Relaxed crystal structures

Ba2TeCl2 (Pnma), relaxed in r2SCAN:
{"group": "Pnma", "cell": {"a": 13.081, "b": 4.665, "c": 11.813}, "sites": [["Ba", "4c", 0.9952, 0.25, 0.3097], ["Ba", "4c", 0.3077, 0.25, 0.4989], ["Cl", "4c", 0.0383, 0.25, 0.8829], ["Cl", "4c", 0.9029, 0.25, 0.5569], ["Te", "4c", 0.2364, 0.25, 0.2064]]}

Ba2TeCl2 (Pnma), relaxed in r2SCAN:
{"group": "Pnma", "cell": {"a": 12.543, "b": 4.648, "c": 12.603}, "sites": [["Ba", "4c", 0.984, 0.25, 0.3166], ["Ba", "4c", 0.3157, 0.25, 0.5142], ["Cl", "4c", 0.0473, 0.25, 0.876], ["Te", "4c", 0.8675, 0.25, 0.5647], ["Cl", "4c", 0.2071, 0.25, 0.1839]]}
